Relaxed point defects in Ti3B4 (Immm)

Each is one defect in a periodic cell, named by the atoms that it adds and removes. Nearby atoms may have rearranged, and its site needn't be the most stable one. Unless it was free, the lattice is the bulk crystal's, which may come from another functional.

Re in place of one Ti atom (B60ReTi44), relaxed in r2SCAN:
105
Lattice="0 9.7685 0 7.583 -4.8842 6.8604 7.583 4.8842 -6.8604" pbc="T T T"
Ti 7.582 4.886 -6.857
Ti 7.587 8.133 -6.854
Ti 7.587 11.406 -6.854
B 7.59 6.505 -5.034
B 7.587 9.77 -5.047
B 7.59 13.034 -5.034
Ti 6.05 4.886 -4.321
Re 9.102 4.886 -4.324
Ti 6.073 8.137 -4.316
Ti 9.102 8.131 -4.323
Ti 6.073 11.403 -4.316
Ti 9.102 11.41 -4.323
Ti 4.553 3.257 -2.539
Ti 7.59 3.268 -2.549
Ti 10.614 3.268 -2.549
Ti 4.553 6.514 -2.539
Ti 7.59 6.503 -2.549
Ti 10.615 6.503 -2.549
Ti 4.555 9.77 -2.543
Ti 7.588 9.77 -2.54
Ti 10.616 9.77 -2.54
B 3.037 1.626 -1.808
B 6.071 1.632 -1.809
B 9.102 1.637 -1.808
B 12.133 1.632 -1.809
B 3.033 4.886 -1.803
B 6.066 4.886 -1.8
B 9.102 4.885 -1.84
B 12.138 4.886 -1.8
B 3.037 8.145 -1.808
B 6.071 8.139 -1.809
B 9.102 8.135 -1.807
B 12.133 8.139 -1.808
B 1.519 1.623 -0.881
B 4.552 1.626 -0.883
B 7.585 1.629 -0.883
B 10.619 1.629 -0.883
B 13.652 1.626 -0.883
B 1.519 4.886 -0.878
B 4.548 4.886 -0.879
B 7.584 4.886 -0.892
B 10.62 4.886 -0.892
B 13.656 4.886 -0.879
B 1.519 8.148 -0.881
B 4.552 8.145 -0.883
B 7.584 8.142 -0.883
B 10.62 8.142 -0.883
B 13.652 8.145 -0.883
Ti 3.039 0.001 0.003
Ti 9.102 0.001 -0.002
Ti 3.033 3.249 0.006
Ti 6.065 3.255 0.003
Ti 9.102 3.254 -0.008
Ti 12.139 3.255 0.003
Ti 3.033 6.522 0.006
Ti 6.065 6.516 0.003
Ti 9.102 6.517 -0.008
Ti 12.139 6.516 0.004
Ti 6.074 9.77 -0.004
Ti 12.13 9.77 -0.003
B 1.519 1.634 0.885
B 4.553 1.621 0.886
B 7.588 1.629 0.883
B 10.617 1.628 0.883
B 13.651 1.621 0.887
B 1.519 4.886 0.887
B 4.55 4.886 0.886
B 7.587 4.886 0.876
B 10.617 4.886 0.876
B 13.654 4.886 0.887
B 1.519 8.137 0.885
B 4.553 8.15 0.886
B 7.587 8.142 0.883
B 10.617 8.143 0.883
B 13.651 8.15 0.887
B 3.031 1.622 1.826
B 6.07 1.626 1.808
B 9.102 1.629 1.81
B 12.134 1.626 1.809
B 3.034 4.886 1.813
B 6.067 4.886 1.808
B 9.102 4.886 1.805
B 12.137 4.886 1.808
B 3.031 8.149 1.827
B 6.069 8.144 1.808
B 9.102 8.142 1.81
B 12.135 8.145 1.809
Ti 4.572 0.001 2.539
Ti 7.578 0.001 2.541
Ti 10.625 0.001 2.541
Ti 4.549 3.253 2.543
Ti 7.587 3.258 2.539
Ti 10.617 3.258 2.539
Ti 4.548 6.518 2.544
Ti 7.587 6.513 2.539
Ti 10.617 6.513 2.539
Ti 6.067 -1.627 4.322
Ti 9.102 -1.628 4.326
Ti 6.067 1.63 4.322
Ti 9.102 1.63 4.326
Ti 6.067 4.885 4.318
Ti 9.101 4.886 4.319
B 7.583 -3.259 5.053
B 7.587 0.001 5.058
B 7.583 3.261 5.053
